Relaxed surfaces of Sc3B4C (C2/m)

Miller indices refer to the conventional cell with roughly a = 5.4 Å, b = 9.4 Å, c = 13.5 Å, beta = 97.7°. A slab's termination, or an adsorbate's site, needn't be the most stable one. Unless it was free, the lattice is the bulk crystal's, which may come from another functional.

A (13-4) slab (80 B, 20 C and 60 Sc atoms), relaxed in r2SCAN:
160
Lattice="9.3623 0 0 1.5663 16.6645 0 0 0 24.4759" pbc="T T F"
Sc 9.374 3.205 7.538
Sc 6.32 3.244 7.735
Sc 3.004 3.305 7.728
B 4.66 5.211 7.728
B 7.83 5.175 7.709
B 3.122 9.585 7.749
C 1.616 1.537 7.784
C 7.747 1.505 7.775
C 1.558 5.149 7.787
Sc 1.562 7.681 7.804
Sc 4.688 7.719 7.824
Sc 7.803 7.709 7.825
B 6.246 9.6 7.753
B 9.369 9.579 7.751
B 4.685 14.023 7.813
Sc 9.366 12.141 7.886
Sc 3.106 12.171 7.857
Sc 6.266 12.168 7.859
B 7.88 14.034 7.855
B 1.489 14.058 7.855
Sc 4.622 16.523 7.891
Sc 7.885 16.505 7.903
Sc 1.576 16.625 7.883
B 3.052 5.742 8.203
B 9.437 5.693 8.241
B 1.563 10.148 8.249
B 6.241 5.784 8.27
B 7.808 10.15 8.255
B 4.685 10.156 8.252
B 3.106 14.619 8.366
B 6.261 14.61 8.363
C 9.37 14.594 8.427
B 3.135 6.87 9.664
C 6.246 6.855 9.684
B 9.363 6.852 9.663
B 1.566 11.31 9.696
B 4.687 11.311 9.696
B 7.807 11.31 9.702
B 3.163 15.733 9.812
B 9.375 15.672 9.759
B 6.21 15.782 9.766
Sc 1.6 1.575 10.021
Sc 7.776 1.574 10.005
C 3.112 3.188 10.007
C 6.263 3.182 10.021
Sc 1.597 4.833 10.043
Sc 4.687 4.768 10.001
Sc 7.769 4.84 10.028
Sc 4.686 1.61 10.105
Sc 3.124 9.326 10.088
Sc 6.248 9.319 10.09
Sc 9.368 9.311 10.09
Sc 4.686 13.778 10.142
Sc 1.567 13.765 10.16
Sc 7.811 13.767 10.155
B 7.753 7.387 10.346
B 4.738 7.344 10.38
B 1.57 7.435 10.407
B 3.128 11.816 10.416
B 6.246 11.817 10.42
B 9.369 11.805 10.426
B 1.568 16.287 10.477
C 4.682 16.281 10.466
B 7.815 16.275 10.479
B 4.686 8.441 11.849
B 7.813 8.445 11.848
C 1.567 8.452 11.835
B 3.119 0.625 11.877
B 6.3 0.669 11.95
B 9.313 0.724 11.916
B 3.13 12.89 11.882
B 6.247 12.897 11.877
B 9.37 12.886 11.885
Sc 9.367 6.428 12.113
C 7.795 4.822 12.225
Sc 3.073 6.486 12.205
Sc 6.289 6.478 12.214
Sc 1.567 10.926 12.198
Sc 4.687 10.932 12.213
Sc 7.808 10.934 12.212
Sc 3.083 3.171 12.262
Sc 6.299 3.163 12.271
C 1.577 4.827 12.251
Sc 3.13 15.379 12.264
Sc 6.251 15.381 12.263
Sc 9.371 15.388 12.278
Sc 9.367 3.221 12.363
B 3.072 8.98 12.526
B 1.559 1.204 12.628
B 4.686 1.208 12.627
C 7.804 1.197 12.641
B 9.421 8.925 12.56
B 6.253 9.024 12.599
B 1.568 13.427 12.591
B 4.691 13.416 12.599
B 7.808 13.424 12.594
B 3.123 10.038 13.997
C 6.255 10.033 14.01
B 9.37 10.027 13.998
B 1.569 14.509 14.05
B 7.801 2.215 14.069
B 1.619 2.262 14.13
B 4.633 2.305 14.096
B 4.692 14.497 14.056
B 7.81 14.497 14.06
Sc 3.126 12.547 14.32
Sc 6.252 12.535 14.334
Sc 9.371 12.549 14.316
Sc 3.123 0.33 14.385
Sc 6.248 0.323 14.387
Sc 9.366 0.338 14.386
Sc 1.602 4.81 14.448
Sc 7.775 4.816 14.433
Sc 4.685 8.04 14.371
Sc 4.685 4.881 14.475
C 3.109 6.467 14.455
C 6.259 6.461 14.469
Sc 1.595 8.075 14.471
Sc 7.772 8.074 14.455
B 4.727 10.532 14.71
B 1.562 10.642 14.717
B 7.775 10.581 14.664
C 3.125 2.794 14.792
B 6.237 2.779 14.812
B 9.371 2.797 14.813
B 3.13 15.004 14.774
B 6.251 15.003 14.78
B 9.371 15.003 14.78
C 1.567 11.72 16.049
B 4.677 11.704 16.113
B 7.831 11.694 16.11
B 3.131 3.865 16.206
B 9.296 3.957 16.235
B 3.129 16.164 16.221
B 6.252 16.157 16.224
B 9.375 16.166 16.227
B 6.32 3.907 16.273
Sc 9.362 9.688 16.593
Sc 3.053 9.809 16.573
Sc 6.315 9.791 16.585
B 3.058 12.28 16.621
B 9.449 12.256 16.621
Sc 4.672 14.146 16.617
Sc 7.832 14.143 16.619
Sc 1.572 14.172 16.59
B 3.126 0.049 16.723
B 6.25 0.064 16.727
B 9.365 0.071 16.725
Sc 1.569 1.94 16.651
Sc 4.684 1.93 16.651
Sc 7.809 1.968 16.672
B 4.712 4.438 16.748
C 7.814 4.5 16.689
Sc 6.367 6.345 16.747
Sc 3.052 6.405 16.741
C 1.624 8.144 16.701
C 7.756 8.112 16.692
B 6.252 12.291 16.663
B 1.541 4.474 16.767
Sc 9.36 6.444 16.938

A (203) slab (80 B, 20 C and 60 Sc atoms), relaxed in r2SCAN:
160
Lattice="9.3669 0 0 -4.6834 16.6618 0 0 0 24.4636" pbc="T T F"
Sc 0 6.361 7.526
Sc 3.071 6.489 7.73
Sc 6.296 6.489 7.73
B -1.57 8.394 7.715
B 1.57 8.394 7.715
B -3.124 12.797 7.745
B 0 12.806 7.75
B 3.124 12.797 7.745
B 0 0.576 7.805
B 3.197 0.591 7.848
B 6.17 0.591 7.848
C 1.619 4.732 7.78
C 7.748 4.732 7.78
C 4.683 8.403 7.801
Sc -1.558 10.919 7.828
Sc 1.558 10.919 7.828
Sc 4.683 10.897 7.796
Sc -3.101 15.381 7.848
Sc 3.101 15.381 7.848
Sc 3.056 3.073 7.89
Sc 6.311 3.073 7.89
Sc 0 3.161 7.883
Sc 0 15.354 7.883
B 3.198 8.948 8.206
B 6.169 8.948 8.206
B -1.559 13.361 8.247
B 1.559 13.361 8.247
B 4.683 13.363 8.239
B 0 8.961 8.295
C 4.683 1.133 8.422
B 1.571 1.162 8.361
B 7.796 1.162 8.361
B 4.683 2.266 9.705
C 0 10.056 9.688
B 3.119 10.081 9.664
B 6.248 10.081 9.664
B -1.562 14.522 9.695
B 1.562 14.522 9.695
B 4.683 14.52 9.682
B 1.519 2.278 9.804
B 7.848 2.278 9.804
Sc 1.6 4.789 10.012
Sc 7.767 4.789 10.012
C 3.116 6.401 10.013
C 6.251 6.401 10.013
Sc -1.596 8.044 10.03
Sc 1.596 8.044 10.03
Sc 4.683 7.986 10.004
Sc 0 0.32 10.14
Sc 3.121 0.316 10.149
Sc 6.246 0.316 10.149
Sc 4.683 4.812 10.103
Sc -3.121 12.533 10.083
Sc 0 12.521 10.086
Sc 3.121 12.533 10.083
B -1.515 10.602 10.343
B 1.515 10.602 10.343
B 4.683 10.604 10.439
B -3.125 15.025 10.409
B 0 15.017 10.424
B 3.125 15.025 10.409
C 0 2.83 10.458
B 3.12 2.823 10.473
B 6.247 2.823 10.473
B 0 3.883 11.834
B -1.56 11.659 11.843
B 1.56 11.659 11.843
C 4.683 11.66 11.839
B 3.168 3.879 11.943
B 6.199 3.879 11.943
B -3.124 16.099 11.876
B 0 16.102 11.873
B 3.124 16.099 11.876
Sc 0 9.643 12.109
C -1.562 8.035 12.232
C 1.562 8.035 12.232
Sc 3.074 9.693 12.196
Sc 6.293 9.693 12.196
Sc -1.563 14.144 12.206
Sc 1.563 14.144 12.206
Sc 4.683 14.136 12.193
Sc 1.563 1.925 12.257
Sc 4.683 1.933 12.271
Sc 7.804 1.925 12.257
Sc 3.074 6.377 12.267
Sc 6.293 6.377 12.267
Sc 0 6.427 12.355
B -3.168 12.19 12.521
B 3.168 12.19 12.521
B 1.56 4.411 12.621
C 4.683 4.41 12.625
B 7.807 4.411 12.621
B 0 12.186 12.629
B -1.559 16.633 12.588
B 1.559 16.633 12.588
B 4.683 16.629 12.59
B 0 1.052 14.039
B 4.683 5.466 14.024
B -3.12 13.246 13.991
C 0 13.239 14.005
B 3.12 13.246 13.991
B 3.125 1.045 14.055
B 6.242 1.045 14.055
B -1.515 5.468 14.12
B 1.515 5.468 14.12
Sc 0 15.749 14.323
Sc -3.121 15.754 14.315
Sc 3.121 15.754 14.315
Sc 0 3.549 14.377
Sc 3.121 3.536 14.381
Sc 6.245 3.536 14.381
Sc -1.596 8.025 14.434
Sc 1.596 8.025 14.434
Sc 4.683 11.258 14.361
Sc 4.683 8.084 14.46
C 3.116 9.669 14.45
C 6.251 9.669 14.45
Sc -1.6 11.28 14.452
Sc 1.6 11.28 14.452
B -1.519 13.791 14.66
B 1.519 13.791 14.66
B 1.562 1.548 14.768
B 4.683 1.549 14.782
B 7.805 1.548 14.768
C 0 6.013 14.776
B 3.119 5.988 14.8
B 6.248 5.988 14.8
B 4.683 13.803 14.758
C 4.683 14.937 16.042
B -1.571 14.907 16.102
B 1.571 14.907 16.102
B 1.559 2.708 16.217
B 4.683 2.707 16.225
B 7.807 2.708 16.217
B 0 7.108 16.169
B 3.198 7.121 16.257
B 6.169 7.121 16.257
Sc 0 0.715 16.58
Sc 3.101 0.689 16.615
Sc 6.266 0.689 16.615
Sc 1.558 5.151 16.636
Sc 7.809 5.151 16.636
Sc 0 12.908 16.58
Sc -3.056 12.996 16.574
Sc 3.056 12.996 16.574
B -3.197 15.478 16.616
B 3.197 15.478 16.616
B 0 3.263 16.714
B 3.124 3.272 16.718
B 6.243 3.272 16.718
Sc 4.683 5.173 16.668
B -1.57 7.675 16.749
B 1.57 7.675 16.749
C 4.683 7.667 16.663
Sc 3.071 9.581 16.734
Sc 6.296 9.581 16.734
C -1.619 11.338 16.684
C 1.619 11.338 16.684
B 0 15.494 16.659
Sc 0 9.709 16.938

A (112) slab (48 B, 12 C and 36 Sc atoms), relaxed in r2SCAN:
96
Lattice="5.4071 0 0 0.8951 17.2844 0 0 0 25.061" pbc="T T F"
Sc 4.566 6.246 7.41
Sc 4.54 1.639 7.634
B 3.688 3.89 7.719
B 5.314 3.938 7.758
Sc 5.401 14.241 7.806
Sc 5.495 9.711 7.931
B 4.616 16.55 7.927
B 6.219 16.556 7.914
C 0.787 7.566 8.061
B 0.769 11.981 8.14
C 4.63 11.949 8.195
Sc 1.82 5.386 8.434
B 2.69 2.932 8.748
Sc 1.817 0.582 8.803
B 0.896 2.937 8.811
Sc 2.732 13.192 8.92
B 1.821 15.572 8.922
B 3.592 15.571 8.922
B 3.662 10.916 9.041
Sc 2.634 8.491 9.1
B 1.825 10.911 9.082
C 3.539 6.477 9.389
Sc 4.47 4.434 9.921
B 3.672 1.976 9.966
C 5.414 1.997 9.983
B 0.905 14.59 10.129
B 4.514 14.602 10.144
Sc 5.412 16.949 10.141
Sc 5.369 7.533 10.193
B 0.935 9.876 10.331
B 4.502 9.872 10.277
Sc 5.415 12.254 10.322
B 0.891 1.018 11.12
Sc 1.849 3.374 11.088
B 2.713 1.007 11.183
Sc 2.707 15.955 11.231
B 1.823 13.602 11.316
B 3.595 13.596 11.312
C 1.81 8.868 11.435
Sc 2.706 11.248 11.387
Sc 2.74 6.496 11.499
B 3.543 8.899 11.47
C 3.607 4.488 11.942
Sc 4.538 2.451 12.265
B 0.016 0.047 12.42
B 3.585 0.027 12.469
B 0.92 12.617 12.531
B 4.492 12.612 12.53
Sc 5.408 14.969 12.458
B 0.933 7.918 12.592
B 4.501 7.897 12.641
Sc 5.412 10.26 12.603
Sc 5.387 5.494 12.796
C 0.911 3.456 13.119
Sc 1.778 1.449 13.562
B 1.87 16.33 13.591
C 3.603 16.361 13.626
B 1.817 11.633 13.749
B 3.59 11.627 13.745
Sc 2.706 13.981 13.674
Sc 2.706 9.274 13.83
B 1.805 6.938 13.877
B 3.627 6.927 13.941
Sc 2.669 4.571 13.973
Sc 5.405 12.975 14.739
B 4.478 15.353 14.73
B 0.911 15.357 14.784
Sc 4.555 0.412 14.868
Sc 5.408 8.28 14.92
B 0.899 10.628 14.917
B 4.508 10.639 14.932
Sc 5.454 3.511 15.14
C 4.511 5.948 15.078
B 0.845 5.969 15.095
C 0.979 1.467 15.672
B 1.751 14.313 16.02
B 3.588 14.318 15.979
Sc 2.779 16.738 15.961
B 1.82 9.658 16.139
B 3.591 9.657 16.139
Sc 2.681 12.037 16.141
B 3.622 5.008 16.25
B 1.828 5.013 16.313
Sc 2.701 7.363 16.258
Sc 2.698 2.558 16.627
B 4.644 13.248 16.921
C 0.783 13.28 16.866
C 3.731 0.379 17
B 0.797 8.679 17.134
B 4.601 8.673 17.147
Sc 5.325 15.518 17.13
B 4.611 4.007 17.303
B 0.83 4.055 17.342
Sc 5.419 10.988 17.255
Sc 5.384 6.306 17.427
Sc 5.358 1.699 17.651

A (111) slab (48 B, 12 C and 36 Sc atoms), relaxed in r2SCAN with the first 35 atoms held:
96
Lattice="5.4071 0 0 -1.8058 14.7784 0 0 0 27.1323" pbc="T T F"
Sc 1.755 9.604 11.196
C -0.9 14.357 11.693
B 0.849 14.383 11.705
B 0.004 3.433 11.769
B 3.608 3.437 11.768
B 0.958 7.266 11.832
C 2.706 7.292 11.844
Sc 0.051 12.044 12.341
Sc 4.511 1.183 12.439
Sc 1.808 5.029 12.507
Sc -0.871 8.926 12.65
B 1.809 13.699 13.108
B 3.635 13.697 13.054
B 0.905 2.785 13.189
B 2.707 2.775 13.182
B 3.581 6.626 13.204
C 0.909 10.164 13.185
B 0.006 6.629 13.261
Sc 2.678 11.375 13.8
Sc 1.809 0.523 13.854
Sc 4.509 4.369 13.927
Sc 1.834 8.297 13.98
B -0.9 13.042 14.519
B 0.006 2.108 14.592
B 3.612 2.118 14.598
C 3.604 9.507 14.595
B 0.931 13.045 14.576
B 0.878 5.974 14.727
B 2.704 5.972 14.672
Sc -0.024 10.745 15.13
Sc 1.807 3.71 15.342
Sc 2.705 14.643 15.273
Sc 4.462 7.627 15.439
C 1.806 12.38 15.936
B 3.555 12.406 15.948
B 5.203 1.506 7.745
C 3.778 1.439 7.841
B 1.063 5.269 7.777
B 2.595 5.307 7.769
B 3.822 9.125 7.931
C -0.172 9.101 8.019
Sc 1.893 3.083 8.08
Sc 2.747 14.098 8.094
Sc 4.538 6.894 8.157
Sc 1.812 10.871 8.338
B 0.946 0.891 8.823
B 2.725 0.854 8.843
C 3.504 12.202 8.798
B 0.006 4.753 8.94
B 3.638 4.784 8.953
B 0.876 8.594 9.034
B 2.654 8.645 9.035
Sc -0.091 13.386 9.555
Sc 4.51 2.546 9.681
Sc 1.825 6.385 9.73
Sc -0.917 10.378 9.769
B 3.594 0.221 10.319
C 0.888 11.495 10.265
B 0.01 0.247 10.356
B 0.93 4.084 10.357
B 2.698 4.073 10.355
B 0 7.93 10.477
B 3.596 7.947 10.506
Sc 2.652 12.749 10.838
Sc 1.801 1.846 11.018
Sc 4.514 5.687 11.082
B 0.912 1.457 16.002
B 2.698 1.455 16.006
C 0.004 5.339 16.085
B 3.659 5.3 16.056
Sc 2.759 10.042 16.591
Sc 4.502 3.036 16.722
Sc 0.004 13.95 16.662
Sc 1.846 6.923 16.992
B -0.896 11.719 17.326
B 0.935 11.713 17.283
B -0.002 0.799 17.441
B 3.609 0.801 17.444
B 0.875 4.615 17.412
B 2.717 4.647 17.465
C 3.658 8.156 17.552
Sc 2.701 13.318 18.123
Sc 1.795 2.367 18.187
Sc 0.001 9.393 18.206
Sc 4.576 6.239 18.261
B 1.87 11.024 18.634
B 2.644 0.079 18.744
B 3.581 11.068 18.673
B 0.963 0.094 18.753
B -0.059 3.905 18.766
B 3.641 3.966 18.819
C 1.043 7.338 19.1
Sc 2.656 8.803 19.434
Sc 0.014 12.563 19.47
Sc 4.508 1.67 19.553
Sc 1.681 5.275 19.664

A (11-2) slab (48 B, 12 C and 36 Sc atoms), relaxed in r2SCAN:
96
Lattice="5.4071 0 0 0.9058 15.5018 0 0 0 27.4539" pbc="T T F"
Sc 4.497 9.703 7.501
B 3.665 11.888 8.126
B 5.305 11.916 8.146
Sc 4.426 2.107 8.337
Sc 4.41 14.13 8.307
B 0.992 8.284 8.448
B 2.599 8.284 8.446
C 2.803 0.723 8.785
Sc 1.791 10.543 8.762
B 5.258 4.249 9.024
C 3.71 4.191 9.095
Sc 4.476 6.547 9.097
B 0.87 12.837 9.299
B 2.697 12.778 9.294
Sc 1.78 2.806 9.426
B 3.616 8.905 9.693
B 5.38 8.905 9.693
Sc 1.879 15.13 9.655
B 2.752 4.996 10.146
B 0.9 5.058 10.145
C 5.449 1.548 10.25
Sc 4.508 11.212 10.248
Sc 1.795 7.366 10.553
B 3.661 13.546 10.634
C 5.404 13.568 10.62
Sc 3.64 0.369 10.9
B 0.911 9.712 11.047
B 2.686 9.707 11.05
Sc 4.543 3.445 11.128
B 3.599 5.886 11.468
B 5.43 5.92 11.489
Sc 1.8 12.023 11.466
Sc 4.505 8.17 11.922
B 0.881 14.311 11.909
B 2.71 14.373 11.93
Sc 0.871 1.193 12.335
Sc 1.758 4.347 12.386
B 3.601 10.48 12.404
B 5.413 10.471 12.408
C 0.897 6.671 12.81
B 2.649 6.693 12.799
Sc 4.514 12.816 12.84
C 5.42 3.116 13.093
Sc 1.803 8.956 13.277
B 5.418 15.134 13.272
B 3.588 15.175 13.311
Sc 4.48 5.088 13.672
B 0.918 11.287 13.725
B 2.699 11.282 13.729
Sc 3.638 1.979 13.782
B 5.436 7.395 14.143
B 3.607 7.435 14.182
Sc 1.815 13.614 14.177
C 2.698 3.951 14.361
C 1.814 0.397 14.644
Sc 4.51 9.754 14.614
B 0.062 0.374 14.655
B 3.612 12.099 15.045
B 5.423 12.089 15.05
Sc 0.953 2.721 15.068
Sc 1.841 5.874 15.119
B 0.907 8.197 15.524
B 2.737 8.258 15.545
Sc 4.519 14.4 15.532
B 2.689 1.147 15.965
B 4.52 1.181 15.986
Sc 1.817 10.547 15.988
Sc 3.576 3.623 16.326
B 0.931 12.862 16.404
B 2.707 12.857 16.407
Sc 4.478 6.698 16.554
C 3.62 9.001 16.834
B 5.363 9.024 16.82
Sc 1.823 15.204 16.901
C 2.669 5.52 17.204
Sc 4.516 11.357 17.206
B 1.812 2.009 17.309
B 5.366 2.072 17.307
Sc 1.739 7.439 17.799
B 3.644 13.665 17.76
B 5.409 13.665 17.76
Sc 0.932 4.262 18.028
B 2.747 9.733 18.155
B 0.921 9.792 18.16
Sc 3.642 0.52 18.357
B 2.86 2.819 18.43
C 4.408 2.877 18.359
C 5.316 6.344 18.669
Sc 1.827 12.026 18.692
B 1.019 14.286 19.008
B 2.625 14.286 19.006
Sc 3.693 4.96 19.117
Sc 4.614 8.44 19.147
B 3.72 10.654 19.308
B 5.359 10.682 19.327
Sc 4.527 12.867 19.952
